Relaxed structures: Fd-3m ZrMo2(100) on P-31m BaSb2O6(10-12)

2 cells of ZrMo2(100) on 1 of BaSb2O6(10-12), with [011] along [1-210]; the film is strained by +1.2% and −1.0% in the plane and −0.1% along its normal. The learned potential PET-MAD placed the film on the substrate, for up to three pairs of terminations. DFT then relaxed up to 6 Å on each side of the interface, with the rest of the substrate held and the rest of the film rigid, and the same atoms of each slab alone.

The interface (8 Ba, 28 Mo, 48 O, 16 Sb and 14 Zr atoms), relaxed in r2SCAN+rVV10:
114
Lattice="5.3134 0 0 0 10.8561 0 0 0 46.08" pbc="T T F"
O 3.589 7.866 6.655
O 2.026 0.107 6.889
Sb 2.525 9.164 7.438
O 4.271 1.929 7.682
Ba 2.63 5.605 7.934
O 1.196 8.096 8.204
O 1.647 2.902 8.252
Sb 2.659 1.177 8.517
O 3.315 10.125 8.947
O 4.701 4.423 9.21
Sb 5.296 2.485 9.288
O 1.019 0.794 9.59
O 3.656 1.75 10.175
O 1.655 5.806 10.244
Ba 0.086 9.241 10.293
O 4.281 6.736 10.773
Sb 5.306 5.031 11.034
O 0.608 3.155 11.097
O 2.041 8.22 11.746
Sb 2.66 6.333 11.881
O 3.678 4.64 12.13
Ba 2.657 2.208 12.682
O 1.021 5.542 12.694
O 4.292 9.729 12.67
O 1.636 10.632 13.235
Sb 2.657 8.936 13.496
O 3.271 7.041 13.632
O 4.699 1.275 14.173
Sb 0 10.236 14.31
O 1.021 8.541 14.57
O 1.636 2.774 15.111
Ba 0 6.109 15.123
O 3.678 9.443 15.135
O 4.292 3.677 15.676
Sb 0 1.981 15.937
O 0.615 0.086 16.073
O 2.042 5.176 16.614
Sb 2.657 3.281 16.75
O 3.678 1.585 17.011
O 1.021 2.488 17.576
O 4.292 6.675 17.552
Ba 2.657 10.01 17.564
O 1.636 7.578 18.117
Sb 2.657 5.882 18.378
O 3.271 3.987 18.514
O 4.699 9.077 19.055
Sb 0 7.182 19.191
O 1.021 5.486 19.452
Ba 0 3.054 20.005
O 3.678 6.389 20.017
O 1.636 10.576 19.993
O 4.281 0.611 20.535
Sb 0.003 9.767 20.798
O 0.706 7.923 20.888
Sb 2.67 0.153 21.619
O 2.027 2.09 21.658
O 3.674 9.312 21.811
O 1.009 10.277 22.441
Ba 2.587 6.987 22.55
O 4.542 3.237 23.049
O 5.059 6.073 23.024
O 3.409 0.758 23.327
Sb 2.763 2.623 23.409
O 1.914 4.371 23.387
Sb 0.079 4.696 24.253
Ba 0.088 10.822 24.862
O 2.032 2.177 25.137
O 2.468 9.514 25.116
Sb 5.283 7.468 26.11
O 4.608 2.204 26.724
Zr 2.68 8.68 26.741
Zr 2.609 2.442 27.142
O 1.698 4.188 27.314
O 3.675 10.401 27.532
Mo 5.159 1.046 28.329
Mo 5.187 3.815 28.263
Mo 5.312 9.305 28.403
Mo 5.087 6.32 28.522
Zr 2.489 5.047 29.105
Zr 2.495 10.625 29.272
Mo 1.192 7.818 30.125
Mo 1.182 2.373 30.178
Mo 3.838 2.42 30.166
Mo 3.842 7.804 30.16
Zr 5.157 5.057 31.143
Zr 5.163 10.525 31.158
Mo 2.503 6.444 32.047
Mo 2.504 1.027 32.092
Mo 2.499 3.745 32.053
Mo 2.509 9.152 32.056
Zr 5.158 2.373 33.005
Zr 5.158 7.801 33.005
Mo 1.173 5.086 33.954
Mo 3.83 5.086 33.954
Mo 1.173 10.514 33.954
Mo 3.83 10.514 33.954
Zr 2.504 2.373 34.904
Zr 2.504 7.801 34.904
Mo 5.163 1.017 35.856
Mo 5.163 3.724 35.853
Mo 5.163 6.445 35.856
Mo 5.163 9.153 35.853
Zr 2.509 5.088 36.741
Zr 2.509 10.516 36.741
Mo 1.181 2.376 37.743
Mo 3.842 2.373 37.743
Mo 1.181 7.804 37.743
Mo 3.842 7.801 37.743
Zr 5.166 5.089 38.604
Zr 5.166 10.517 38.604
Mo 2.505 0.822 39.433
Mo 2.51 3.909 39.428
Mo 2.505 6.25 39.433
Mo 2.51 9.338 39.428

The slab of P-31m BaSb2O6(10-12) alone (8 Ba, 48 O and 16 Sb atoms), relaxed in r2SCAN+rVV10:
72
Lattice="5.3134 0 0 0 10.8561 0 0 0 33.6" pbc="T T F"
O 3.589 7.866 7.107
O 2.026 0.107 7.341
Sb 2.525 9.164 7.891
O 4.271 1.929 8.134
Ba 2.63 5.605 8.386
O 1.647 2.902 8.704
O 1.196 8.096 8.657
Sb 2.659 1.177 8.969
O 3.315 10.125 9.399
Sb 5.296 2.485 9.74
O 4.701 4.423 9.662
O 1.019 0.794 10.043
O 3.656 1.75 10.627
O 1.655 5.806 10.696
Ba 0.086 9.241 10.745
O 4.281 6.736 11.225
O 0.608 3.155 11.55
Sb 5.306 5.031 11.487
O 2.041 8.22 12.198
Sb 2.66 6.333 12.333
O 3.678 4.64 12.582
Ba 2.657 2.208 13.135
O 1.021 5.542 13.147
O 4.292 9.729 13.123
O 1.636 10.632 13.687
Sb 2.657 8.936 13.948
O 3.271 7.041 14.085
O 4.699 1.275 14.625
Sb 0 10.236 14.762
O 1.021 8.541 15.023
O 1.636 2.774 15.563
Ba 0 6.109 15.575
O 3.678 9.443 15.587
O 4.292 3.677 16.128
Sb 0 1.981 16.389
O 0.615 0.086 16.525
O 2.042 5.176 17.066
Sb 2.657 3.281 17.203
O 3.678 1.585 17.463
O 1.021 2.488 18.028
O 4.292 6.675 18.004
Ba 2.657 10.01 18.016
O 1.636 7.578 18.569
Sb 2.657 5.882 18.83
O 3.271 3.987 18.966
O 4.699 9.077 19.507
Sb 0 7.182 19.643
O 1.021 5.486 19.904
O 1.636 10.576 20.445
Ba 0 3.054 20.457
O 3.678 6.389 20.469
O 4.277 0.621 21.003
Sb 5.306 9.79 21.254
O 0.603 7.901 21.391
O 2.046 2.105 22.037
Sb 2.658 0.233 22.104
O 3.691 9.393 22.37
Ba 2.573 6.887 22.834
O 1.002 10.308 22.887
O 4.304 3.515 22.952
O 1.631 4.467 23.535
Sb 2.667 2.784 23.838
O 3.256 0.847 23.924
O 4.655 5.993 24.18
Sb 5.302 4.085 24.601
O 1.007 2.372 24.877
O 1.455 8.019 24.918
Ba 0.013 10.518 25.206
O 3.696 3.33 25.438
Sb 0.141 6.942 25.69
O 0.616 5.138 26.235
O 4.386 8.22 26.487

The strained slab of Fd-3m ZrMo2(100) alone (28 Mo and 14 Zr atoms), relaxed in r2SCAN+rVV10:
42
Lattice="5.3134 0 0 0 10.8561 0 0 0 25.6" pbc="T T F"
Zr 2.56 2.391 6.85
Zr 2.52 7.817 6.855
Mo 5.162 0.962 7.632
Mo 5.17 3.819 7.632
Mo 5.152 6.366 7.65
Mo 5.15 9.268 7.653
Zr 2.496 5.099 8.574
Zr 2.493 10.537 8.574
Mo 1.168 2.39 9.441
Mo 1.153 7.817 9.432
Mo 3.817 7.818 9.447
Mo 3.829 2.389 9.455
Zr 5.146 5.102 10.405
Zr 5.144 10.533 10.405
Mo 2.486 1.04 11.354
Mo 2.487 3.738 11.353
Mo 2.483 6.472 11.352
Mo 2.482 9.163 11.352
Zr 5.139 2.389 12.279
Zr 5.139 7.817 12.279
Mo 1.154 5.103 13.228
Mo 3.811 5.103 13.228
Mo 1.154 10.53 13.228
Mo 3.811 10.531 13.228
Zr 2.486 2.389 14.178
Zr 2.486 7.817 14.178
Mo 5.145 1.034 15.13
Mo 5.145 3.741 15.127
Mo 5.145 6.462 15.13
Mo 5.145 9.169 15.127
Zr 2.49 5.104 16.015
Zr 2.49 10.532 16.015
Mo 1.162 2.393 17.017
Mo 3.823 2.389 17.017
Mo 1.162 7.821 17.017
Mo 3.823 7.817 17.017
Zr 5.147 5.106 17.878
Zr 5.147 10.534 17.878
Mo 2.487 0.839 18.707
Mo 2.492 3.926 18.702
Mo 2.486 6.267 18.707
Mo 2.492 9.354 18.702

The interface (8 Ba, 28 Mo, 48 O, 16 Sb and 14 Zr atoms), relaxed in r2SCAN+rVV10:
114
Lattice="5.3134 0 0 0 10.8561 0 0 0 46.08" pbc="T T F"
O 3.589 7.866 6.873
O 2.026 0.107 7.107
Sb 2.525 9.164 7.657
O 4.271 1.929 7.9
Ba 2.63 5.605 8.152
O 1.196 8.096 8.423
O 1.647 2.902 8.47
Sb 2.659 1.177 8.735
O 3.315 10.125 9.166
O 4.701 4.423 9.428
Sb 5.296 2.485 9.506
O 1.019 0.794 9.809
O 3.656 1.75 10.393
O 1.655 5.806 10.462
Ba 0.086 9.241 10.511
O 4.281 6.736 10.991
O 0.608 3.155 11.316
Sb 5.306 5.031 11.253
O 2.041 8.22 11.964
Sb 2.66 6.333 12.099
O 3.678 4.64 12.348
Ba 2.657 2.208 12.901
O 1.021 5.542 12.913
O 4.292 9.729 12.889
O 1.636 10.632 13.453
Sb 2.657 8.936 13.714
O 3.271 7.041 13.851
O 4.699 1.275 14.392
Sb 0 10.236 14.528
O 1.021 8.541 14.789
O 1.636 2.774 15.329
Ba 0 6.109 15.342
O 3.678 9.443 15.354
O 4.292 3.677 15.894
Sb 0 1.981 16.155
O 0.615 0.086 16.292
O 2.042 5.176 16.832
Sb 2.657 3.281 16.969
O 3.678 1.585 17.23
O 1.021 2.488 17.794
O 4.292 6.675 17.77
Ba 2.657 10.01 17.782
O 1.636 7.578 18.335
Sb 2.657 5.882 18.596
O 3.271 3.987 18.732
O 4.699 9.077 19.273
Sb 0 7.182 19.41
O 1.021 5.486 19.67
Ba 0 3.054 20.223
O 3.678 6.389 20.235
O 1.636 10.576 20.211
O 4.303 0.619 20.788
Sb 0.001 9.76 21.015
O 0.65 7.895 21.152
Sb 2.663 0.214 21.837
O 2.083 2.125 21.781
O 3.699 9.391 22.128
O 1.033 10.261 22.621
O 4.527 3.282 22.835
Ba 2.564 7.055 22.941
O 1.812 4.493 23.317
Sb 2.759 2.788 23.55
O 3.151 0.838 23.684
O 4.828 5.969 23.954
Sb 0.1 4.244 24.372
Ba 0.059 0.146 24.811
O 1.242 2.537 24.872
O 1.713 8.727 25.065
O 3.736 3.323 25.274
O 0.826 4.611 26.316
Sb 4.623 7.322 26.621
O 3.523 10.293 26.582
Mo 2.137 8.754 26.784
Mo 2.36 3.269 26.937
Mo 2.166 5.966 27.32
Mo 2.187 0.627 27.441
Zr 4.813 4.6 28.026
Zr 4.842 10.053 28.198
Mo 3.461 1.986 29.03
Mo 0.862 7.342 29.043
Mo 0.757 1.972 29.075
Mo 3.469 7.383 29.163
Zr 2.156 4.644 29.956
Zr 2.159 10.075 30.038
Mo 4.812 3.29 30.925
Mo 4.814 8.691 30.945
Mo 4.809 0.58 31.011
Mo 4.821 5.969 30.966
Zr 2.16 1.935 31.905
Zr 2.154 7.342 31.916
Mo 0.833 4.639 32.839
Mo 3.49 4.638 32.839
Mo 0.833 10.067 32.839
Mo 3.49 10.066 32.839
Zr 4.818 1.925 33.788
Zr 4.818 7.353 33.788
Mo 2.163 0.56 34.733
Mo 2.163 3.284 34.734
Mo 2.163 5.988 34.733
Mo 2.163 8.712 34.734
Zr 4.824 4.64 35.659
Zr 4.824 10.068 35.659
Mo 0.841 1.925 36.605
Mo 3.501 1.925 36.594
Mo 0.841 7.353 36.605
Mo 3.501 7.353 36.594
Zr 2.176 4.639 37.523
Zr 2.176 10.068 37.523
Mo 4.825 0.463 38.403
Mo 4.838 3.386 38.401
Mo 4.825 5.891 38.403
Mo 4.838 8.815 38.401
Zr 2.204 1.929 39.175
Zr 2.204 7.357 39.175

The strained slab of Fd-3m ZrMo2(100) alone (28 Mo and 14 Zr atoms), relaxed in r2SCAN+rVV10:
42
Lattice="5.3134 0 0 0 10.8561 0 0 0 25.6" pbc="T T F"
Mo 2.147 0.282 6.84
Mo 2.169 3.533 6.842
Mo 2.147 5.71 6.84
Mo 2.169 8.961 6.842
Zr 4.814 4.622 7.672
Zr 4.814 10.05 7.672
Mo 0.804 1.908 8.565
Mo 3.511 1.907 8.565
Mo 0.804 7.336 8.565
Mo 3.511 7.335 8.565
Zr 2.157 4.622 9.591
Zr 2.157 10.05 9.591
Mo 4.814 0.544 10.473
Mo 4.814 3.272 10.473
Mo 4.814 5.973 10.473
Mo 4.814 8.7 10.473
Zr 2.157 1.907 11.435
Zr 2.157 7.335 11.435
Mo 0.829 4.622 12.371
Mo 3.486 4.621 12.371
Mo 0.829 10.05 12.371
Mo 3.486 10.049 12.371
Zr 4.814 1.908 13.32
Zr 4.814 7.336 13.32
Mo 2.159 0.543 14.265
Mo 2.159 3.267 14.266
Mo 2.159 5.971 14.265
Mo 2.159 8.695 14.266
Zr 4.82 4.623 15.191
Zr 4.82 10.051 15.191
Mo 0.837 1.908 16.137
Mo 3.497 1.908 16.127
Mo 0.837 7.336 16.137
Mo 3.497 7.336 16.127
Zr 2.172 4.622 17.055
Zr 2.172 10.05 17.055
Mo 4.822 0.446 17.935
Mo 4.835 3.369 17.933
Mo 4.822 5.874 17.935
Mo 4.835 8.797 17.933
Zr 2.2 1.912 18.707
Zr 2.2 7.34 18.707
